Relaxed surfaces of Nb3Cr3C (Fd-3m)

Miller indices refer to the conventional cell with roughly a = 11.6 Å. A slab's termination, or an adsorbate's site, needn't be the most stable one. Unless it was free, the lattice is the bulk crystal's, which may come from another functional.

A (111) slab with C added as an adsorbate (C9Cr24Nb24), relaxed in RPBE with the first 28 atoms held:
57
Lattice="8.2002 0 0 -4.1001 7.1016 0 0 0 26.6347" pbc="T T F"
Nb -0.527 2.063 6.364
Nb 4.627 2.063 6.364
C -2.05 3.611 6.448
Nb 2.05 6.526 6.364
C -4.048 7.071 6.448
C -0.052 7.071 6.448
Cr 2.05 3.551 6.766
Nb 2.05 0.578 7.074
Nb -0.524 5.037 7.074
Nb 4.624 5.037 7.074
Cr 0.755 2.803 8.523
Cr 3.345 2.803 8.523
Cr 2.05 5.046 8.523
Nb 4.559 0.265 8.754
Nb 7.741 0.265 8.754
Nb 6.15 3.021 8.754
Cr -2.05 5.918 9.171
Cr 2.05 1.184 9.936
C 6.15 1.184 9.936
Cr 0 4.734 9.936
Cr 4.1 4.734 9.936
Cr 2.05 3.551 10.678
Nb -0.476 2.092 11.162
Nb 4.576 2.092 11.162
Nb 2.05 6.467 11.162
Cr -2.05 4.43 11.299
Cr -3.339 6.662 11.299
Cr -0.761 6.662 11.299
Nb 2.048 1.736 12.844
Nb 0.477 4.457 12.844
Nb 3.643 4.47 12.848
C 0.005 2.37 13.295
C 4.096 2.377 13.286
Cr -2.062 5.911 13.27
C 2.056 5.909 13.286
Nb 4.59 0.284 13.698
Nb 7.719 0.283 13.748
Nb 6.155 2.994 13.75
Cr 2.005 0.294 15.214
Cr -0.794 5.14 15.215
Cr 4.894 5.194 15.286
Nb 3.602 2.663 15.412
Nb 2.057 5.337 15.411
Nb 0.502 2.657 15.451
Cr 6.181 1.201 15.837
Cr -0.038 7.079 16.312
Cr 8.175 0.035 16.722
Cr 6.169 3.51 16.722
C 2.037 3.544 16.83
Cr -1.997 5.949 17.402
Nb 3.716 4.513 17.739
Nb 2.187 1.547 17.8
Nb 0.383 4.67 17.8
Cr 4.833 1.717 17.939
Cr -0.72 1.947 17.871
Cr 1.85 6.879 17.939
C -0.286 6.936 18.266

A (111) slab with C added as an adsorbate (C9Cr24Nb24), relaxed in RPBE with the first 28 atoms held:
57
Lattice="8.2002 0 0 -4.1001 7.1016 0 0 0 26.6347" pbc="T T F"
Nb -0.527 2.063 6.364
Nb 4.627 2.063 6.364
C -2.05 3.611 6.448
Nb 2.05 6.526 6.364
C -4.048 7.071 6.448
C -0.052 7.071 6.448
Cr 2.05 3.551 6.766
Nb 2.05 0.578 7.074
Nb -0.524 5.037 7.074
Nb 4.624 5.037 7.074
Cr 0.755 2.803 8.523
Cr 3.345 2.803 8.523
Cr 2.05 5.046 8.523
Nb 4.559 0.265 8.754
Nb 7.741 0.265 8.754
Nb 6.15 3.021 8.754
Cr -2.05 5.918 9.171
Cr 2.05 1.184 9.936
C 6.15 1.184 9.936
Cr 0 4.734 9.936
Cr 4.1 4.734 9.936
Cr 2.05 3.551 10.678
Nb -0.476 2.092 11.162
Nb 4.576 2.092 11.162
Nb 2.05 6.467 11.162
Cr -2.05 4.43 11.299
Cr -3.339 6.662 11.299
Cr -0.761 6.662 11.299
Nb 2.05 1.725 12.845
Nb 0.469 4.464 12.845
Nb 3.631 4.464 12.845
C 0 2.367 13.279
C 4.1 2.367 13.279
Cr -2.05 5.918 13.287
C 2.05 5.918 13.279
Nb 4.579 0.276 13.739
Nb 7.721 0.276 13.739
Nb 6.15 2.998 13.739
Cr 2.05 0.288 15.245
Cr -0.776 5.182 15.245
Cr 4.876 5.182 15.245
Nb 0.497 2.654 15.403
Nb 3.603 2.654 15.403
Nb 2.05 5.344 15.403
Cr 6.15 1.184 15.847
Cr 4.11 0.006 16.652
Cr 8.19 0.006 16.652
Cr 6.15 3.539 16.652
C 2.05 3.551 16.751
Cr -2.05 5.918 17.339
Nb 2.05 1.662 17.781
Nb 0.414 4.495 17.781
Nb 3.686 4.495 17.781
Cr -0.717 1.953 17.894
Cr 4.817 1.953 17.894
Cr 2.05 6.746 17.894
C 6.15 1.184 18.962

A (111) slab with O added as an adsorbate (C8Cr24Nb24O), relaxed in RPBE with the first 28 atoms held:
57
Lattice="8.2002 0 0 -4.1001 7.1016 0 0 0 26.6347" pbc="T T F"
Nb -0.527 2.063 6.364
Nb 4.627 2.063 6.364
C -2.05 3.611 6.448
Nb 2.05 6.526 6.364
C -4.048 7.071 6.448
C -0.052 7.071 6.448
Cr 2.05 3.551 6.766
Nb 2.05 0.578 7.074
Nb -0.524 5.037 7.074
Nb 4.624 5.037 7.074
Cr 0.755 2.803 8.523
Cr 3.345 2.803 8.523
Cr 2.05 5.046 8.523
Nb 4.559 0.265 8.754
Nb 7.741 0.265 8.754
Nb 6.15 3.021 8.754
Cr -2.05 5.918 9.171
Cr 2.05 1.184 9.936
C 6.15 1.184 9.936
Cr 0 4.734 9.936
Cr 4.1 4.734 9.936
Cr 2.05 3.551 10.678
Nb -0.476 2.092 11.162
Nb 4.576 2.092 11.162
Nb 2.05 6.467 11.162
Cr -2.05 4.43 11.299
Cr -3.339 6.662 11.299
Cr -0.761 6.662 11.299
Nb 2.05 1.728 12.841
Nb 0.465 4.463 12.849
Nb 3.636 4.463 12.849
C 0.002 2.366 13.277
C 4.098 2.366 13.277
Cr -2.05 5.912 13.293
C 2.05 5.908 13.278
Nb 4.585 0.277 13.734
Nb 7.716 0.277 13.734
Nb 6.15 2.986 13.747
Cr 2.05 0.284 15.227
Cr -0.781 5.169 15.274
Cr 4.881 5.17 15.274
Nb 0.496 2.65 15.399
Nb 3.604 2.649 15.399
Nb 2.05 5.348 15.398
Cr 6.15 1.173 15.843
Cr -4.087 7.085 16.641
Cr -0.013 7.085 16.64
C 2.05 3.518 16.723
Cr 6.15 3.469 16.695
Cr -2.051 5.81 17.353
Nb 2.05 1.557 17.726
Cr -0.699 1.964 17.813
Cr 4.8 1.963 17.813
Nb 0.513 4.528 17.824
Nb 3.586 4.527 17.824
Cr 2.05 6.895 17.927
O 2.049 5.323 18.997

A (111) slab with O added as an adsorbate (C8Cr24Nb24O), relaxed in RPBE with the first 28 atoms held:
57
Lattice="8.2002 0 0 -4.1001 7.1016 0 0 0 26.6347" pbc="T T F"
Nb -0.527 2.063 6.364
Nb 4.627 2.063 6.364
C -2.05 3.611 6.448
Nb 2.05 6.526 6.364
C -4.048 7.071 6.448
C -0.052 7.071 6.448
Cr 2.05 3.551 6.766
Nb 2.05 0.578 7.074
Nb -0.524 5.037 7.074
Nb 4.624 5.037 7.074
Cr 0.755 2.803 8.523
Cr 3.345 2.803 8.523
Cr 2.05 5.046 8.523
Nb 4.559 0.265 8.754
Nb 7.741 0.265 8.754
Nb 6.15 3.021 8.754
Cr -2.05 5.918 9.171
Cr 2.05 1.184 9.936
C 6.15 1.184 9.936
Cr 0 4.734 9.936
Cr 4.1 4.734 9.936
Cr 2.05 3.551 10.678
Nb -0.476 2.092 11.162
Nb 4.576 2.092 11.162
Nb 2.05 6.467 11.162
Cr -2.05 4.43 11.299
Cr -3.339 6.662 11.299
Cr -0.761 6.662 11.299
Nb 2.05 1.726 12.845
Nb 0.47 4.463 12.845
Nb 3.631 4.463 12.845
C -0.001 2.367 13.28
C 4.101 2.367 13.28
Cr -2.05 5.918 13.3
C 2.05 5.919 13.28
Nb 4.577 0.276 13.739
Nb 7.723 0.276 13.739
Nb 6.15 3 13.739
Cr 2.05 0.29 15.249
Cr -0.774 5.181 15.249
Cr 4.874 5.181 15.249
Nb 0.491 2.651 15.401
Nb 3.609 2.651 15.401
Nb 2.05 5.351 15.401
Cr 6.15 1.184 15.88
Cr 4.116 0.009 16.661
Cr 8.185 0.009 16.661
Cr 6.15 3.533 16.661
C 2.05 3.551 16.735
Cr -2.05 5.918 17.342
Nb 2.05 1.654 17.746
Nb 0.407 4.499 17.746
Nb 3.693 4.499 17.746
Cr -0.75 1.934 17.935
Cr 4.85 1.934 17.935
Cr 2.05 6.784 17.935
O 6.15 1.184 19.098

A (111) slab with O added as an adsorbate (C8Cr24Nb24O), relaxed in r2SCAN with the first 38 atoms held:
57
Lattice="8.1302 0 0 -4.0651 7.041 0 0 0 26.5354" pbc="T T F"
C 2.033 1.117 6.446
Nb 0.51 2.641 6.356
Nb 3.555 2.641 6.356
C -0.049 4.722 6.446
C 4.114 4.722 6.446
Nb 2.033 5.279 6.356
Cr 6.098 1.173 6.785
Nb -2.033 4.121 7.075
Nb -3.545 6.741 7.075
Nb -0.52 6.741 7.075
Cr -0.75 1.914 8.507
Cr 4.815 1.914 8.507
Cr 2.033 6.733 8.507
Nb 2.033 1.693 8.735
Nb 0.45 4.434 8.735
Nb 3.615 4.434 8.735
Cr -2.033 5.867 9.175
Cr 0 0 9.907
Cr 4.065 0 9.907
Cr -2.033 3.52 9.907
C 2.033 3.52 9.907
Cr 6.098 1.173 10.639
Nb 0.468 2.617 11.119
Nb 3.597 2.617 11.119
Nb 2.033 5.327 11.119
Cr 2.033 0.299 11.257
Cr -0.758 5.131 11.257
Cr 4.823 5.131 11.257
Nb 4.533 0.27 12.778
Nb 7.662 0.27 12.778
Nb 6.098 2.98 12.778
C 0 2.347 13.226
C 4.065 2.347 13.226
Cr -2.033 5.867 13.226
C 2.033 5.867 13.226
Nb 2.033 1.714 13.674
Nb 0.468 4.424 13.674
Nb 3.597 4.424 13.674
Cr -2.02 4.414 15.194
Cr -3.292 6.594 15.153
Cr -0.767 6.583 15.194
Nb -0.489 2.064 15.33
Nb 4.553 2.065 15.324
Nb 2.032 6.433 15.33
Cr 2.038 3.517 15.755
Cr 2.038 1.151 16.548
Cr 4.087 4.701 16.547
Cr 0.075 4.651 16.601
C 6.125 1.158 16.658
Cr -1.931 5.809 17.25
Nb 7.819 0.18 17.641
Nb 4.48 0.333 17.738
Cr 0.71 2.738 17.685
Nb 6.017 2.996 17.736
Cr 2.05 5.06 17.686
Cr 3.222 2.836 17.809
O 4.559 2.066 18.873

A (111) slab with O added as an adsorbate (C8Cr24Nb24O), relaxed in r2SCAN with the first 38 atoms held:
57
Lattice="8.1302 0 0 -4.0651 7.041 0 0 0 26.5354" pbc="T T F"
C 2.033 1.117 6.446
Nb 0.51 2.641 6.356
Nb 3.555 2.641 6.356
C -0.049 4.722 6.446
C 4.114 4.722 6.446
Nb 2.033 5.279 6.356
Cr 6.098 1.173 6.785
Nb -2.033 4.121 7.075
Nb -3.545 6.741 7.075
Nb -0.52 6.741 7.075
Cr -0.75 1.914 8.507
Cr 4.815 1.914 8.507
Cr 2.033 6.733 8.507
Nb 2.033 1.693 8.735
Nb 0.45 4.434 8.735
Nb 3.615 4.434 8.735
Cr -2.033 5.867 9.175
Cr 0 0 9.907
Cr 4.065 0 9.907
Cr -2.033 3.52 9.907
C 2.033 3.52 9.907
Cr 6.098 1.173 10.639
Nb 0.468 2.617 11.119
Nb 3.597 2.617 11.119
Nb 2.033 5.327 11.119
Cr 2.033 0.299 11.257
Cr -0.758 5.131 11.257
Cr 4.823 5.131 11.257
Nb 4.533 0.27 12.778
Nb 7.662 0.27 12.778
Nb 6.098 2.98 12.778
C 0 2.347 13.226
C 4.065 2.347 13.226
Cr -2.033 5.867 13.226
C 2.033 5.867 13.226
Nb 2.033 1.714 13.674
Nb 0.468 4.424 13.674
Nb 3.597 4.424 13.674
Cr -2.032 4.412 15.168
Cr -3.293 6.596 15.168
Cr -0.772 6.595 15.168
Nb -0.486 2.066 15.33
Nb 4.551 2.066 15.33
Nb 2.033 6.429 15.33
Cr 2.033 3.521 15.782
Cr 2.033 1.194 16.567
Cr 0.018 4.684 16.567
Cr 4.048 4.684 16.567
C 6.098 1.173 16.669
Cr -2.033 5.867 17.232
Nb 4.455 0.225 17.659
Nb 7.74 0.225 17.659
Nb 6.098 3.07 17.659
Cr 0.748 2.779 17.813
Cr 3.317 2.779 17.812
Cr 2.033 5.004 17.812
O 2.033 3.521 18.95

A (111) slab with C added as an adsorbate (C9Cr24Nb24), relaxed in RPBE with the first 38 atoms held:
57
Lattice="8.2002 0 0 -4.1001 7.1016 0 0 0 26.6347" pbc="T T F"
Nb -0.526 2.064 6.364
Nb 4.626 2.064 6.364
Nb 2.05 6.525 6.364
C -2.05 3.611 6.452
C -4.048 7.071 6.452
C -0.052 7.071 6.452
Cr 2.05 3.551 6.767
Nb 2.05 0.577 7.077
Nb -0.525 5.038 7.077
Nb 4.625 5.038 7.077
Cr 0.755 2.803 8.524
Cr 3.345 2.803 8.524
Cr 2.05 5.046 8.524
Nb 4.559 0.265 8.754
Nb 7.741 0.265 8.754
Nb 6.15 3.021 8.754
Cr -2.05 5.918 9.195
Cr 2.05 1.184 9.936
C 6.15 1.184 9.936
Cr 0 4.734 9.936
Cr 4.1 4.734 9.936
Cr 2.05 3.551 10.678
Nb -0.476 2.092 11.162
Nb 4.576 2.092 11.162
Nb 2.05 6.467 11.162
Cr -2.05 4.43 11.299
Cr -3.339 6.662 11.299
Cr -0.761 6.662 11.299
Nb 2.05 1.733 12.835
Nb 0.476 4.46 12.835
Nb 3.624 4.46 12.835
C 0 2.367 13.284
C 4.1 2.367 13.284
Cr -2.05 5.918 13.284
C 2.05 5.918 13.284
Nb 4.576 0.275 13.732
Nb 7.724 0.275 13.732
Nb 6.15 3.001 13.732
Cr 2 0.295 15.219
Cr -0.795 5.135 15.219
Cr 4.891 5.191 15.282
Nb 0.5 2.656 15.442
Nb 3.6 2.664 15.408
Nb 2.057 5.336 15.408
Cr 6.181 1.201 15.838
Cr -0.039 7.079 16.32
Cr 8.177 0.034 16.718
Cr 6.168 3.514 16.718
C 2.036 3.543 16.824
Cr -1.995 5.95 17.407
Nb 3.715 4.513 17.736
Nb 2.187 1.555 17.802
Nb 0.389 4.667 17.802
Cr 4.835 1.72 17.937
Cr -0.715 1.953 17.86
Cr 1.856 6.878 17.938
C -0.282 6.939 18.271

A (111) slab with Cl added as an adsorbate (C8ClCr24Nb24), relaxed in RPBE with the first 28 atoms held:
57
Lattice="8.2002 0 0 -4.1001 7.1016 0 0 0 26.6347" pbc="T T F"
Nb -0.527 2.063 6.364
Nb 4.627 2.063 6.364
C -2.05 3.611 6.448
Nb 2.05 6.526 6.364
C -4.048 7.071 6.448
C -0.052 7.071 6.448
Cr 2.05 3.551 6.766
Nb 2.05 0.578 7.074
Nb -0.524 5.037 7.074
Nb 4.624 5.037 7.074
Cr 0.755 2.803 8.523
Cr 3.345 2.803 8.523
Cr 2.05 5.046 8.523
Nb 4.559 0.265 8.754
Nb 7.741 0.265 8.754
Nb 6.15 3.021 8.754
Cr -2.05 5.918 9.171
Cr 2.05 1.184 9.936
C 6.15 1.184 9.936
Cr 0 4.734 9.936
Cr 4.1 4.734 9.936
Cr 2.05 3.551 10.678
Nb -0.476 2.092 11.162
Nb 4.576 2.092 11.162
Nb 2.05 6.467 11.162
Cr -2.05 4.43 11.299
Cr -3.339 6.662 11.299
Cr -0.761 6.662 11.299
Nb 2.05 1.724 12.838
Nb 0.471 4.464 12.851
Nb 3.63 4.464 12.851
C 0.005 2.367 13.277
C 4.095 2.367 13.277
Cr -2.05 5.916 13.291
C 2.05 5.91 13.289
Nb 4.583 0.278 13.734
Nb 7.717 0.278 13.734
Nb 6.15 2.989 13.735
Cr 2.05 0.285 15.249
Cr -0.78 5.175 15.248
Cr 4.88 5.175 15.248
Nb 0.504 2.653 15.4
Nb 3.596 2.653 15.4
Nb 2.05 5.356 15.425
Cr 6.15 1.193 15.821
Cr 6.15 3.505 16.657
Cr 0.001 7.089 16.651
Cr 4.099 7.089 16.651
C 2.05 3.544 16.775
Cr -2.05 5.821 17.353
Nb 2.05 1.567 17.731
Cr -0.717 1.955 17.805
Cr 4.817 1.955 17.805
Nb 0.407 4.501 17.804
Nb 3.693 4.501 17.804
Cr 2.05 6.928 17.924
Cl 2.05 5.28 19.711

A (111) slab with Cl added as an adsorbate (C8ClCr24Nb24), relaxed in RPBE with the first 28 atoms held:
57
Lattice="8.2002 0 0 -4.1001 7.1016 0 0 0 26.6347" pbc="T T F"
Nb -0.527 2.063 6.364
Nb 4.627 2.063 6.364
C -2.05 3.611 6.448
Nb 2.05 6.526 6.364
C -4.048 7.071 6.448
C -0.052 7.071 6.448
Cr 2.05 3.551 6.766
Nb 2.05 0.578 7.074
Nb -0.524 5.037 7.074
Nb 4.624 5.037 7.074
Cr 0.755 2.803 8.523
Cr 3.345 2.803 8.523
Cr 2.05 5.046 8.523
Nb 4.559 0.265 8.754
Nb 7.741 0.265 8.754
Nb 6.15 3.021 8.754
Cr -2.05 5.918 9.171
Cr 2.05 1.184 9.936
C 6.15 1.184 9.936
Cr 0 4.734 9.936
Cr 4.1 4.734 9.936
Cr 2.05 3.551 10.678
Nb -0.476 2.092 11.162
Nb 4.576 2.092 11.162
Nb 2.05 6.467 11.162
Cr -2.05 4.43 11.299
Cr -3.339 6.662 11.299
Cr -0.761 6.662 11.299
Nb 2.05 1.722 12.846
Nb 0.467 4.465 12.846
Nb 3.633 4.465 12.846
C 0.002 2.368 13.278
C 4.098 2.368 13.278
Cr -2.05 5.918 13.299
C 2.05 5.916 13.278
Nb 4.579 0.277 13.738
Nb 7.721 0.277 13.738
Nb 6.15 2.998 13.738
Cr 2.05 0.284 15.26
Cr -0.779 5.184 15.26
Cr 4.879 5.184 15.26
Nb 0.496 2.653 15.394
Nb 3.604 2.653 15.394
Nb 2.05 5.345 15.394
Cr 6.15 1.184 15.854
Cr 4.159 0.034 16.686
Cr 8.142 0.034 16.686
Cr 6.15 3.483 16.686
C 2.05 3.551 16.748
Cr -2.05 5.918 17.326
Nb 2.05 1.655 17.754
Nb 0.409 4.499 17.754
Nb 3.692 4.499 17.754
Cr -0.725 1.949 17.929
Cr 4.825 1.949 17.929
Cr 2.05 6.755 17.929
Cl 6.15 1.184 19.785

A (111) slab with CCrNb6 beyond the crystal's formula (C9Cr25Nb30), relaxed in r2SCAN:
64
Lattice="8.1302 0 0 -4.0651 7.041 0 0 0 28.9519" pbc="T T F"
Nb 3.587 2.623 7.576
C 2.005 1.148 7.7
Nb 0.503 2.664 7.708
C 4.074 4.73 7.7
Nb 2.01 5.274 7.708
Cr 6.007 1.226 8.032
Nb -3.599 6.772 8.286
Nb -2.101 4.116 8.383
Nb -0.55 6.803 8.383
Cr -0.759 1.94 9.744
Cr 2.005 6.728 9.744
Cr 4.803 1.921 9.775
Nb 2.026 1.7 9.989
Nb 0.433 4.444 10.024
Nb 3.606 4.437 9.989
Cr -2.033 5.868 10.376
Cr -4.059 7.038 11.147
Cr -2.038 3.543 11.196
C 2.026 3.524 11.158
Cr -0.022 7.034 11.196
Cr 6.098 1.173 11.835
Nb 0.45 2.601 12.365
Nb 3.607 2.612 12.366
Nb 2.037 5.351 12.365
Cr 2.032 0.296 12.5
Cr -0.755 5.13 12.52
Cr 4.825 5.133 12.5
Nb 4.529 0.268 14.023
Nb 7.663 0.27 14.02
Nb 6.097 2.984 14.023
C 0 2.347 14.476
C 4.065 2.347 14.476
Cr -2.033 5.867 14.476
C 2.033 5.867 14.476
Nb 2.033 1.71 14.928
Nb 0.467 4.424 14.931
Nb 3.601 4.426 14.928
Cr -3.31 6.605 16.432
Cr -2.032 4.398 16.451
Cr -0.76 6.601 16.451
Nb -0.45 2.093 16.587
Nb 4.523 2.082 16.586
Nb 2.028 6.384 16.587
Cr 2.032 3.521 17.117
Cr 2.038 1.151 17.756
C 6.104 1.17 17.794
Cr -0.006 4.697 17.805
Cr 4.087 4.701 17.756
Cr -2.032 5.867 18.576
Nb 7.697 0.25 18.928
Nb 4.525 0.257 18.963
Nb 6.105 2.994 18.963
Cr 0.759 2.754 19.207
Cr 3.327 2.773 19.177
Cr 2.06 5.007 19.207
Nb 2.101 0.578 20.568
Nb 4.616 4.932 20.568
Nb -0.467 4.963 20.666
Cr 2.123 3.468 20.92
Nb -0.503 2.03 21.243
Nb 2.055 6.461 21.243
C -2.005 3.546 21.251
C -0.008 7.004 21.251
Nb 4.543 2.071 21.376

A (111) slab with C4Cr2Nb12 beyond the crystal's formula (C20Cr50Nb60), relaxed in r2SCAN:
130
Lattice="8.1302 0 0 0 14.0819 0 0 0 28.9519" pbc="T T F"
Nb 4.612 2.662 7.588
Nb 7.608 2.663 7.621
Nb 6.117 5.32 7.589
Nb 0.436 9.644 7.59
C 6.108 1.096 7.676
C 0.063 4.74 7.691
C 4.037 4.738 7.685
C 2.061 8.216 7.714
Nb 3.59 9.671 7.659
C 8.102 11.748 7.707
Nb 2.052 12.243 7.755
Cr 2.084 1.196 8.032
Cr 6.125 8.235 8.032
Nb 2.051 4.12 8.304
Nb 0.551 6.746 8.339
Nb 3.558 6.75 8.328
Nb 7.658 13.797 8.286
Nb 6.139 11.164 8.404
Nb 4.59 13.845 8.368
Cr 0.765 1.928 9.743
Cr 2.061 13.777 9.743
Cr 3.323 1.934 9.752
Cr 6.108 6.734 9.765
Cr 7.386 8.943 9.778
Cr 4.813 8.972 9.761
Nb 6.114 1.69 9.974
Nb 4.532 4.437 9.975
Nb 7.691 4.441 9.983
Nb 2.027 8.75 9.99
Nb 0.443 11.474 10
Nb 3.629 11.474 10.034
Cr 2.044 5.874 10.4
Cr 6.092 12.908 10.378
C 6.106 3.526 11.142
Cr 0.007 14.078 11.148
Cr 4.08 0 11.189
Cr 2.04 3.526 11.158
Cr 0.016 7.034 11.183
Cr 4.054 7.042 11.171
C 2.032 10.56 11.168
Cr 6.1 10.581 11.207
Cr 2.032 1.18 11.851
Cr 6.097 8.211 11.856
Nb 4.528 2.609 12.353
Nb 7.682 2.606 12.351
Nb 6.1 5.345 12.362
Nb 3.61 9.644 12.377
Nb 0.45 9.652 12.376
Nb 2.025 12.394 12.364
Cr 6.098 0.296 12.485
Cr 0.761 5.132 12.503
Cr 3.31 5.131 12.498
Cr 2.033 7.341 12.515
Cr 4.819 12.173 12.52
Cr 7.367 12.177 12.504
Nb 0.467 0.269 14.02
Nb 3.603 0.267 14.022
Nb 2.036 2.983 14.017
Nb 4.531 7.31 14.034
Nb 7.664 7.311 14.033
Nb 6.095 10.026 14.039
C 0.001 2.348 14.464
C 4.068 2.347 14.465
Cr 2.033 5.867 14.476
C 6.098 5.867 14.476
C 4.064 9.387 14.488
C 8.127 9.388 14.487
C 2.033 12.908 14.476
Cr 6.098 12.908 14.476
Nb 6.101 1.709 14.913
Nb 4.531 4.424 14.918
Nb 7.664 4.425 14.918
Nb 2.029 8.752 14.935
Nb 0.462 11.468 14.929
Nb 3.598 11.466 14.931
Cr 2.032 4.394 16.437
Cr 3.304 6.603 16.449
Cr 4.828 13.64 16.448
Cr 7.376 13.644 16.432
Cr 0.755 6.604 16.454
Cr 6.097 11.439 16.467
Nb 0.455 2.091 16.575
Nb 3.615 2.083 16.576
Nb 6.096 6.39 16.59
Nb 4.513 9.129 16.601
Nb 7.668 9.126 16.599
Nb 2.04 13.423 16.587
Cr 6.098 3.524 17.096
Cr 2.033 10.555 17.101
Cr 6.095 1.154 17.745
C 2.034 1.175 17.784
Cr 0.011 4.693 17.781
Cr 4.049 4.701 17.769
Cr 2.025 8.209 17.794
C 6.089 8.209 17.81
Cr 4.058 11.739 17.803
Cr 8.115 11.735 17.763
Cr 2.021 5.861 18.552
Cr 6.103 12.909 18.574
Nb 0.436 0.261 18.918
Nb 3.622 0.261 18.952
Nb 2.039 2.985 18.962
Nb 4.504 7.294 18.969
Nb 7.664 7.298 18.977
Nb 6.082 10.045 18.978
Cr 4.809 2.792 19.173
Cr 7.382 2.763 19.191
Cr 6.087 5.001 19.186
Cr 0.742 9.801 19.2
Cr 3.301 9.807 19.209
Cr 2.004 12.04 19.209
Nb 6.056 0.571 20.548
Nb 0.507 4.985 20.624
Nb 3.514 4.989 20.613
Nb 2.014 7.615 20.648
Nb 7.605 11.972 20.584
Nb 4.537 12.02 20.666
Cr 6.071 3.499 20.92
Cr 1.981 10.539 20.92
C 2.005 3.519 21.238
Nb 2.013 13.574 21.197
C 4.093 14.069 21.244
Nb 0.475 2.064 21.293
C 0.028 6.997 21.267
C 4.002 6.995 21.261
Nb 4.587 9.072 21.331
C 6.087 10.639 21.276
Nb 3.629 2.091 21.362
Nb 6.079 6.415 21.362
Nb 7.583 9.073 21.364

A (111) slab with Cr8Nb18 beyond the crystal's formula (C14Cr50Nb60), relaxed in r2SCAN:
124
Lattice="8.1302 0 0 0 14.0819 0 0 0 28.9519" pbc="T T F"
Nb 0 5.239 7.601
C 2.07 5.862 7.698
C 6.06 5.862 7.698
Nb 1.51 7.919 7.684
Nb 6.62 7.919 7.684
Nb 4.065 12.195 7.734
Nb 2.518 0.797 7.845
Nb 5.613 0.797 7.845
Cr 0 2.393 8.081
Cr 4.065 9.401 8.062
Nb 4.065 6.479 8.284
Nb 2.503 3.857 8.393
Nb 5.627 3.857 8.393
Nb 1.561 10.821 8.4
Nb 6.569 10.821 8.4
Nb 0 13.546 8.407
Cr 1.301 1.616 9.764
Cr 6.829 1.616 9.764
Cr 0 3.848 9.776
Cr 2.771 8.643 9.763
Cr 5.359 8.643 9.763
Cr 4.065 10.87 9.798
Nb 4.065 1.805 10.006
Nb 1.58 6.138 9.991
Nb 6.55 6.138 9.991
Nb 0 8.889 10.005
Nb 2.48 13.145 10.002
Nb 5.651 13.145 10.002
Cr 4.065 4.677 10.36
Cr 0 11.742 10.355
Cr 2.069 3.542 11.2
Cr 6.061 3.542 11.2
C 0 7.049 11.153
Cr 4.065 7.024 11.154
Cr 2 10.572 11.205
Cr 6.13 10.572 11.205
Cr 0 14.047 11.183
C 4.065 14.071 11.163
Cr 0 2.35 11.793
Cr 4.065 9.394 11.819
Nb 2.482 0.905 12.374
Nb 5.648 0.905 12.374
Nb 0 5.229 12.367
Nb 1.582 7.954 12.367
Nb 6.548 7.954 12.367
Nb 4.065 12.254 12.377
Cr 4.065 3.205 12.512
Cr 2.793 5.432 12.497
Cr 5.337 5.432 12.497
Cr 0 10.26 12.517
Cr 1.277 12.47 12.518
Cr 6.853 12.47 12.518
Nb 0 0.536 14.014
Nb 1.568 3.253 14.01
Nb 6.563 3.253 14.01
Nb 4.065 7.582 14.013
Nb 2.491 10.296 14.024
Nb 5.639 10.296 14.024
C 2.033 1.173 14.476
C 6.098 1.173 14.476
C 0 4.696 14.468
Cr 4.065 4.688 14.471
C 2.033 8.214 14.476
C 6.098 8.214 14.476
Cr 0 11.741 14.481
C 4.065 11.733 14.484
Nb 4.065 1.811 14.938
Nb 1.574 6.133 14.928
Nb 6.556 6.133 14.928
Nb 0 8.847 14.939
Nb 2.498 13.176 14.942
Nb 5.633 13.176 14.942
Cr 2.788 3.959 16.434
Cr 5.342 3.959 16.434
Cr 4.065 6.168 16.435
Cr 0 13.224 16.44
Cr 1.272 10.997 16.455
Cr 6.858 10.997 16.455
Nb 1.583 1.442 16.578
Nb 6.547 1.442 16.578
Nb 0 4.175 16.574
Nb 2.483 8.475 16.585
Nb 5.647 8.475 16.585
Nb 4.065 11.2 16.585
Cr 0 7.035 17.133
Cr 4.065 14.079 17.159
Cr 2.065 5.857 17.747
Cr 6.065 5.857 17.747
C 0 2.358 17.789
Cr 4.065 2.382 17.768
Cr 0 9.405 17.798
C 4.065 9.38 17.798
Cr 1.996 12.887 17.751
Cr 6.135 12.887 17.751
Cr 4.065 4.687 18.597
Cr 0 11.752 18.591
Nb 0 0.542 18.946
Nb 1.585 3.284 18.95
Nb 6.545 3.284 18.95
Nb 4.065 7.54 18.947
Nb 2.485 10.291 18.961
Nb 5.645 10.291 18.961
Cr 2.764 0.731 19.188
Cr 5.366 0.731 19.188
Cr 0 5.559 19.154
Cr 1.294 7.786 19.189
Cr 6.836 7.786 19.189
Cr 4.065 12.581 19.175
Nb 4.065 2.883 20.545
Nb 2.504 5.608 20.552
Nb 5.627 5.608 20.552
Nb 1.562 12.572 20.559
Nb 6.568 12.572 20.559
Nb 0 9.95 20.668
Cr 0 7.028 20.889
Cr 4.065 14.035 20.871
Nb 1.548 1.55 21.106
Nb 6.583 1.55 21.106
Nb 0 4.234 21.218
Nb 2.555 8.51 21.267
Nb 5.575 8.51 21.267
C 1.995 10.566 21.254
C 6.135 10.566 21.254
Nb 4.065 11.19 21.351
